Relaxed structures from a DFT study of BuNH2 adsorbed on amorphous Si2N2O with 1.7 NH2, 3.4 OH and 3.4 NH per nm²

They can include metastable forms and reference structures, such as a clean host or a free molecule. Learned potentials proposed many of the starting structures, and made any amorphous part.

A slab (C4H35N39O18Si35), relaxed in r2SCAN+rVV10 with the first 43 atoms held:
131
Lattice="10.922 0 0 0.0679 10.7905 0 0 0 33" pbc="T T F"
H 0.708 9.594 5
H 10.115 7.177 5.79
N 0.896 10.101 5.853
H 7.609 5.787 5.981
H 4.85 7.588 6.139
H 3.106 3.447 6.18
H 0.412 4.178 6.151
H 6.426 8.573 6.28
H 3.903 5.499 6.486
H 7.761 3.693 6.649
O 9.733 1.228 6.785
H 4.053 0.94 6.923
N 7.094 8.241 6.956
Si 10.594 10.637 6.956
N 2.712 3.195 7.079
Si 4.576 6.609 7.206
Si 7.427 6.565 7.23
Si 10.137 7.73 7.165
N 9.49 9.339 7.226
N 7.232 0.273 7.261
Si 1.631 9.395 7.302
H 3.095 9.39 7.338
N 7.762 3.068 7.436
Si 1.142 3.917 7.402
H 6.286 0.528 7.525
Si 8.35 1.5 7.583
N 0.922 7.84 7.628
Si 3.59 1.934 7.909
Si 7.85 9.495 7.861
N 6.018 6.035 8.082
N 8.939 6.819 8.06
N 0.775 10.541 8.269
N 3.588 7.161 8.469
O 0.424 2.97 8.571
N 1.164 5.246 8.554
Si 1.85 6.815 8.665
O 4.874 2.335 8.835
O 2.588 1.441 9.069
Si 8.107 3.356 9.133
N 8.503 1.684 9.304
N 9.365 4.446 9.44
Si 9.002 6.091 9.548
Si 0.161 4.258 9.594
Si 1.452 0.444 9.61
N 7.654 9.66 9.62
Si 6.159 5.466 9.726
N 6.688 3.83 9.953
Si 3.834 7.183 10.186
Si 7.772 0.539 10.264
Si 5.568 2.568 10.288
O 10.331 6.615 10.294
N 2.102 7.261 10.345
O 2.441 10.037 10.273
N 7.521 6.308 10.382
O 4.796 5.897 10.497
N 0.419 1.039 10.885
N 6.276 1.121 10.985
O 4.402 8.38 11.133
Si 1.796 8.783 11.068
N 0.126 9.111 11.101
O 4.599 3.388 11.28
N 0.417 4.023 11.32
Si 7.959 9.214 11.337
Si 10.416 7.639 11.563
N 8.796 10.731 11.55
Si 10.466 10.622 11.714
Si 0.823 2.416 11.862
Si 7.991 6.403 12.022
N 8.814 7.906 11.985
N 2.453 2.236 12.278
Si 5.932 0.196 12.473
N 6.644 9.345 12.454
Si 3.661 3.391 12.568
Si 3.987 8.988 12.646
Si 10.749 5.066 12.709
N 0.364 6.734 12.702
N 2.316 8.676 12.71
N 4.317 10.693 12.739
N 8.98 5.151 12.759
O 3.15 4.83 13.086
O 10.909 2.167 13.258
N 6.842 6.425 13.266
O 10.719 10.501 13.34
Si 3.239 1.139 13.372
O 6.583 1.036 13.735
Si 6.426 8.074 13.703
N 4.356 2.445 13.839
Si 1.383 7.671 13.767
N 4.762 8.214 13.943
Si 7.731 5.081 13.999
O 6.794 3.751 14.057
N 0.594 4.578 14.169
Si 0.324 0.921 14.281
Si 5.968 2.387 14.413
H 4.219 7.481 14.397
N 2.032 0.694 14.478
Si 2.24 5.012 14.462
H 10.871 9.174 14.463
H 0.321 3.687 14.555
N 2.349 6.678 14.785
O 0.506 8.49 14.871
O 7.313 8.41 15.042
H 2.305 10.782 15.179
H 3.32 3.358 15.419
H 7.746 7.627 15.417
N 8.357 5.452 15.548
H 9.356 5.625 15.572
H 8.064 10.244 15.611
O 10.574 1.049 15.703
O 2.836 4.15 15.703
H 2.188 6.918 15.757
H 9.605 0.634 15.955
N 6.079 2.216 16.122
H 8.1 4.878 16.338
N 8.341 0.061 16.352
H 7.675 0.827 16.437
H 5.501 1.491 16.529
H 9.511 8.482 16.563
H 5.941 3.061 16.661
H 10.581 9.596 17.363
C 9.635 9.06 17.485
H 10.759 6.537 17.573
C 8.504 10.068 17.593
H 7.56 9.549 17.805
H 0.906 7.635 18.438
H 8.693 10.757 18.421
C 10.871 7.111 18.497
C 9.724 8.101 18.661
H 8.778 7.557 18.761
H 10.925 6.405 19.327
H 9.853 8.665 19.593

A slab (C4H35N39O18Si35), relaxed in r2SCAN+rVV10 with the first 43 atoms held:
131
Lattice="10.922 0 0 0.0679 10.7905 0 0 0 33" pbc="T T F"
H 0.708 9.594 5
H 10.115 7.177 5.79
N 0.896 10.101 5.853
H 7.609 5.787 5.981
H 4.85 7.588 6.139
H 3.106 3.447 6.18
H 0.412 4.178 6.151
H 6.426 8.573 6.28
H 3.903 5.499 6.486
H 7.761 3.693 6.649
O 9.733 1.228 6.785
H 4.053 0.94 6.923
N 7.094 8.241 6.956
Si 10.594 10.637 6.956
N 2.712 3.195 7.079
Si 4.576 6.609 7.206
Si 7.427 6.565 7.23
Si 10.137 7.73 7.165
N 9.49 9.339 7.226
N 7.232 0.273 7.261
Si 1.631 9.395 7.302
H 3.095 9.39 7.338
N 7.762 3.068 7.436
Si 1.142 3.917 7.402
H 6.286 0.528 7.525
Si 8.35 1.5 7.583
N 0.922 7.84 7.628
Si 3.59 1.934 7.909
Si 7.85 9.495 7.861
N 6.018 6.035 8.082
N 8.939 6.819 8.06
N 0.775 10.541 8.269
N 3.588 7.161 8.469
O 0.424 2.97 8.571
N 1.164 5.246 8.554
Si 1.85 6.815 8.665
O 4.874 2.335 8.835
O 2.588 1.441 9.069
Si 8.107 3.356 9.133
N 8.503 1.684 9.304
N 9.365 4.446 9.44
Si 9.002 6.091 9.548
Si 0.161 4.258 9.594
Si 1.452 0.444 9.61
N 7.654 9.66 9.62
Si 6.159 5.466 9.726
N 6.688 3.83 9.953
Si 3.834 7.183 10.186
Si 7.772 0.539 10.264
Si 5.568 2.568 10.289
O 10.331 6.615 10.294
N 2.101 7.261 10.345
O 2.441 10.037 10.273
N 7.521 6.308 10.382
O 4.796 5.897 10.497
N 0.419 1.039 10.885
N 6.276 1.121 10.985
O 4.401 8.38 11.133
Si 1.796 8.783 11.068
N 0.126 9.111 11.101
O 4.598 3.388 11.28
N 0.416 4.022 11.321
Si 7.959 9.214 11.338
Si 10.415 7.639 11.563
N 8.796 10.731 11.55
Si 10.465 10.622 11.714
Si 0.822 2.415 11.863
Si 7.99 6.403 12.022
N 8.813 7.906 11.985
N 2.452 2.235 12.278
Si 5.931 0.196 12.472
N 6.643 9.345 12.454
Si 3.661 3.391 12.568
Si 3.986 8.988 12.647
Si 10.748 5.066 12.709
N 0.364 6.734 12.703
N 2.315 8.676 12.71
N 4.317 10.693 12.74
N 8.979 5.151 12.759
O 3.15 4.83 13.086
O 10.909 2.166 13.26
N 6.84 6.425 13.264
O 10.719 10.501 13.34
Si 3.239 1.139 13.373
O 6.583 1.037 13.735
Si 6.425 8.074 13.702
N 4.355 2.445 13.839
Si 1.381 7.672 13.768
N 4.761 8.214 13.943
Si 7.73 5.082 13.999
O 6.794 3.751 14.057
N 0.594 4.578 14.169
Si 0.324 0.92 14.282
Si 5.967 2.388 14.413
H 4.217 7.481 14.396
N 2.033 0.693 14.478
Si 2.239 5.012 14.462
H 10.87 9.174 14.465
H 0.32 3.686 14.554
N 2.348 6.678 14.784
O 0.504 8.489 14.873
O 7.312 8.408 15.042
H 2.306 10.782 15.18
H 3.32 3.358 15.419
H 7.745 7.624 15.416
N 8.356 5.456 15.548
H 9.355 5.627 15.572
H 8.07 10.25 15.588
O 10.577 1.044 15.705
O 2.835 4.15 15.703
H 2.191 6.919 15.757
H 9.607 0.628 15.957
N 6.08 2.217 16.122
N 8.337 0.062 16.339
H 8.097 4.887 16.34
H 7.674 0.833 16.413
H 5.501 1.494 16.531
H 9.5 8.486 16.565
H 5.951 3.062 16.662
H 10.543 9.578 17.428
C 9.588 9.048 17.5
H 10.686 6.51 17.604
C 8.461 10.063 17.578
H 7.508 9.547 17.758
H 8.628 10.747 18.415
C 10.759 7.071 18.541
H 0.802 7.584 18.535
H 8.66 7.535 18.714
C 9.616 8.071 18.665
H 10.766 6.353 19.362
H 9.706 8.619 19.61

A slab (C4H35N39O18Si35), relaxed in r2SCAN+rVV10 with the first 43 atoms held:
131
Lattice="10.922 0 0 0.0679 10.7905 0 0 0 33" pbc="T T F"
H 0.708 9.594 5
H 10.115 7.177 5.79
N 0.896 10.101 5.853
H 7.609 5.787 5.981
H 4.85 7.588 6.139
H 3.106 3.447 6.18
H 0.412 4.178 6.151
H 6.426 8.573 6.28
H 3.903 5.499 6.486
H 7.761 3.693 6.649
O 9.733 1.228 6.785
H 4.053 0.94 6.923
N 7.094 8.241 6.956
Si 10.594 10.637 6.956
N 2.712 3.195 7.079
Si 4.576 6.609 7.206
Si 7.427 6.565 7.23
Si 10.137 7.73 7.165
N 9.49 9.339 7.226
N 7.232 0.273 7.261
Si 1.631 9.395 7.302
H 3.095 9.39 7.338
N 7.762 3.068 7.436
Si 1.142 3.917 7.402
H 6.286 0.528 7.525
Si 8.35 1.5 7.583
N 0.922 7.84 7.628
Si 3.59 1.934 7.909
Si 7.85 9.495 7.861
N 6.018 6.035 8.082
N 8.939 6.819 8.06
N 0.775 10.541 8.269
N 3.588 7.161 8.469
O 0.424 2.97 8.571
N 1.164 5.246 8.554
Si 1.85 6.815 8.665
O 4.874 2.335 8.835
O 2.588 1.441 9.069
Si 8.107 3.356 9.133
N 8.503 1.684 9.304
N 9.365 4.446 9.44
Si 9.002 6.091 9.548
Si 0.161 4.258 9.594
Si 1.453 0.443 9.61
N 7.652 9.659 9.617
Si 6.158 5.463 9.725
N 6.686 3.827 9.954
Si 3.833 7.179 10.187
Si 7.766 0.539 10.26
Si 5.565 2.565 10.294
O 10.332 6.612 10.294
N 2.101 7.26 10.346
O 2.443 10.037 10.274
N 7.521 6.311 10.37
O 4.793 5.891 10.495
N 0.424 1.042 10.888
N 6.268 1.109 10.979
O 4.393 8.376 11.139
Si 1.798 8.782 11.069
N 0.127 9.112 11.09
O 4.604 3.367 11.311
N 0.422 4.022 11.322
Si 7.956 9.215 11.333
N 8.794 10.732 11.544
Si 10.416 7.641 11.559
Si 10.463 10.621 11.7
Si 0.828 2.416 11.87
Si 7.992 6.411 12.005
N 8.815 7.911 11.979
N 2.452 2.231 12.309
N 6.64 9.335 12.448
Si 5.926 0.185 12.472
Si 3.667 3.379 12.602
Si 10.75 5.075 12.704
N 8.988 5.168 12.745
N 0.366 6.741 12.701
N 2.308 8.68 12.718
Si 3.982 8.983 12.655
N 4.31 10.688 12.754
O 3.161 4.823 13.114
N 6.814 6.404 13.215
O 10.905 2.165 13.267
O 10.717 10.49 13.327
Si 3.233 1.128 13.405
O 6.58 1.022 13.724
Si 6.426 8.052 13.683
O 6.82 3.688 13.826
Si 1.371 7.676 13.774
N 4.344 2.432 13.892
Si 7.697 5.045 13.928
N 4.765 8.202 13.942
N 0.586 4.583 14.166
Si 0.304 0.909 14.27
Si 5.984 2.398 14.38
H 4.224 7.465 14.391
H 10.857 9.174 14.422
N 2.009 0.682 14.498
H 0.326 3.677 14.527
Si 2.229 5.014 14.474
N 2.335 6.684 14.79
O 0.474 8.497 14.87
O 7.348 8.312 15.02
H 2.285 10.778 15.206
H 7.705 7.467 15.351
H 3.382 3.429 15.466
N 8.226 5.382 15.523
O 10.475 1.05 15.663
O 2.791 4.152 15.728
H 9.229 5.407 15.661
H 2.198 6.925 15.765
H 9.949 0.26 16.083
N 6.106 2.478 16.081
H 9.007 9.174 16.087
H 5.172 10.479 16.155
H 7.774 4.899 16.288
H 7.369 10.746 16.251
H 7.027 2.355 16.479
H 5.442 1.949 16.629
H 4.527 8.998 16.817
N 9.182 9.919 16.756
C 4.723 10.045 17.052
H 3.764 10.54 17.229
C 7.895 10.486 17.17
H 9.682 9.516 17.541
H 6.939 8.606 17.559
H 8.03 0.629 17.709
C 7.029 9.585 18.041
C 5.634 10.167 18.272
H 5.662 0.429 18.571
H 7.533 9.428 19.002
H 5.162 9.662 19.118

A slab (C4H35N39O18Si35), relaxed in r2SCAN+rVV10 with the first 43 atoms held:
131
Lattice="10.922 0 0 0.0679 10.7905 0 0 0 33" pbc="T T F"
H 0.708 9.594 5
H 10.115 7.177 5.79
N 0.896 10.101 5.853
H 7.609 5.787 5.981
H 4.85 7.588 6.139
H 3.106 3.447 6.18
H 0.412 4.178 6.151
H 6.426 8.573 6.28
H 3.903 5.499 6.486
H 7.761 3.693 6.649
O 9.733 1.228 6.785
H 4.053 0.94 6.923
N 7.094 8.241 6.956
Si 10.594 10.637 6.956
N 2.712 3.195 7.079
Si 4.576 6.609 7.206
Si 7.427 6.565 7.23
Si 10.137 7.73 7.165
N 9.49 9.339 7.226
N 7.232 0.273 7.261
Si 1.631 9.395 7.302
H 3.095 9.39 7.338
N 7.762 3.068 7.436
Si 1.142 3.917 7.402
H 6.286 0.528 7.525
Si 8.35 1.5 7.583
N 0.922 7.84 7.628
Si 3.59 1.934 7.909
Si 7.85 9.495 7.861
N 6.018 6.035 8.082
N 8.939 6.819 8.06
N 0.775 10.541 8.269
N 3.588 7.161 8.469
O 0.424 2.97 8.571
N 1.164 5.246 8.554
Si 1.85 6.815 8.665
O 4.874 2.335 8.835
O 2.588 1.441 9.069
Si 8.107 3.356 9.133
N 8.503 1.684 9.304
N 9.365 4.446 9.44
Si 9.002 6.091 9.548
Si 0.161 4.258 9.594
Si 1.46 0.438 9.607
N 7.652 9.656 9.608
Si 6.164 5.467 9.731
N 6.687 3.829 9.954
Si 7.765 0.535 10.25
Si 3.834 7.172 10.187
Si 5.569 2.565 10.287
O 10.339 6.601 10.291
N 2.103 7.252 10.348
O 2.454 10.035 10.27
N 7.523 6.31 10.397
O 4.795 5.886 10.499
N 0.432 1.038 10.883
N 6.264 1.105 10.958
O 4.389 8.37 11.139
Si 1.811 8.778 11.065
N 0.14 9.103 11.061
O 4.599 3.354 11.302
N 0.417 4.016 11.325
Si 7.96 9.211 11.316
Si 10.428 7.639 11.548
N 8.8 10.728 11.527
Si 10.466 10.606 11.669
Si 0.827 2.412 11.869
Si 8.003 6.424 12.043
N 8.831 7.92 11.968
N 2.448 2.226 12.328
Si 5.927 0.181 12.444
N 6.633 9.341 12.405
Si 3.677 3.368 12.601
Si 10.74 5.071 12.712
N 0.361 6.741 12.707
N 2.313 8.674 12.718
Si 3.992 8.972 12.659
N 8.979 5.154 12.76
N 4.314 10.681 12.759
O 3.181 4.817 13.103
O 10.901 2.133 13.267
N 6.892 6.48 13.325
O 10.723 10.446 13.294
Si 3.241 1.121 13.412
O 6.608 1.025 13.678
Si 6.469 8.146 13.73
O 6.724 3.748 13.839
Si 1.378 7.67 13.776
N 4.355 2.418 13.891
N 4.779 8.2 13.949
Si 7.692 5.054 13.979
Si 0.326 0.849 14.219
N 0.61 4.563 14.151
H 4.267 7.406 14.325
Si 6.013 2.375 14.36
N 2.01 0.658 14.508
H 0.333 3.674 14.537
Si 2.247 5.004 14.46
H 10.752 9.042 14.561
N 2.356 6.671 14.782
O 0.52 8.469 14.919
O 7.366 8.669 14.969
H 2.276 10.709 15.172
H 3.344 3.368 15.424
H 9.54 0.758 15.625
O 10.489 0.919 15.65
N 8.177 5.112 15.615
O 2.828 4.141 15.711
H 9.002 5.661 15.821
H 2.189 6.902 15.755
H 7.227 8.234 15.864
N 6.348 2.237 16.034
H 8.234 4.21 16.072
H 6.268 1.316 16.441
H 4.847 7.219 16.508
H 3.075 9.085 16.508
H 5.456 9.627 16.629
H 5.968 2.926 16.667
H 3.621 0.728 16.959
H 6.996 6.477 17.086
N 6.757 7.443 17.295
C 5.307 7.644 17.404
C 4.981 9.127 17.481
C 3.487 9.416 17.47
H 2.044 0.312 17.625
C 3.112 0.101 17.697
H 7.226 7.706 18.154
H 2.984 8.816 18.237
H 4.87 7.12 18.265
H 5.43 9.547 18.391
H 3.452 0.418 18.685
